Relaxed structures: R-3m Bi3Se4(0001) on R-3m TlSbTe2(0001)

2 cells of Bi3Se4(0001) on 2 of TlSbTe2(0001), with [1-210] along [11-20]; the film is strained by +2.8% and +2.8% in the plane and −4.5% along its normal. The learned potential PET-MAD placed the film on the substrate, for up to three pairs of terminations. DFT then relaxed up to 6 Å on each side of the interface, with the rest of the substrate held and the rest of the film rigid, and the same atoms of each slab alone.

The interface (6 Bi, 6 Sb, 8 Se, 12 Te and 6 Tl atoms), relaxed in r2SCAN+rVV10:
38
Lattice="-2.2243 3.8526 0 -6.6729 -3.8526 0 0 0 48" pbc="T T F"
Tl -4.423 0.004 6.818
Te -6.685 -1.289 8.719
Te -4.432 2.573 8.77
Sb -4.474 -2.582 10.329
Sb -2.278 1.248 10.658
Te -4.449 0 12.243
Te 0 0 12.243
Tl -6.673 -1.284 14.404
Tl -2.224 -1.284 14.404
Te -4.449 -2.568 16.566
Te -2.224 1.284 16.566
Sb -4.449 0 18.282
Sb 0 0 18.282
Te -6.673 -1.284 19.998
Te -2.224 -1.284 19.998
Tl -4.449 -2.568 22.16
Tl -2.224 1.284 22.16
Te -4.42 0.018 24.346
Te -0.021 -0.01 24.311
Sb -6.648 -1.268 25.935
Sb -2.208 -1.273 26.19
Te -4.519 -2.608 27.75
Te -2.167 1.319 27.81
Tl -4.435 0.009 29.584
Se -6.741 -1.322 31.62
Se -2.245 -1.295 31.656
Bi -4.504 -2.599 32.942
Bi -2.24 1.277 32.975
Se -4.482 -0.017 34.839
Se -0.008 -0.003 34.831
Bi -6.674 -1.284 36.376
Bi -2.225 -1.284 36.376
Se -4.45 -2.566 37.932
Se -2.225 1.286 37.932
Bi -6.67 -3.85 39.843
Bi -4.445 0.002 39.843
Se -6.67 -1.28 41.153
Se -2.221 -1.28 41.153

The strained slab of R-3m Bi3Se4(0001) alone (6 Bi and 8 Se atoms), relaxed in r2SCAN+rVV10:
14
Lattice="-2.2243 3.8526 0 -6.6729 -3.8526 0 0 0 23.04" pbc="T T F"
Se -6.74 -1.321 6.769
Se -2.292 -1.322 6.768
Bi -4.495 -2.594 8.064
Bi -2.272 1.258 8.062
Se -4.498 -0.026 9.978
Se -0.049 -0.026 9.977
Bi -6.704 -1.301 11.518
Bi -2.256 -1.301 11.518
Se -4.48 -2.583 13.074
Se -2.256 1.269 13.074
Bi -4.476 -0.015 14.985
Bi -0.027 -0.015 14.985
Se -6.7 -1.298 16.295
Se -2.252 -1.298 16.295
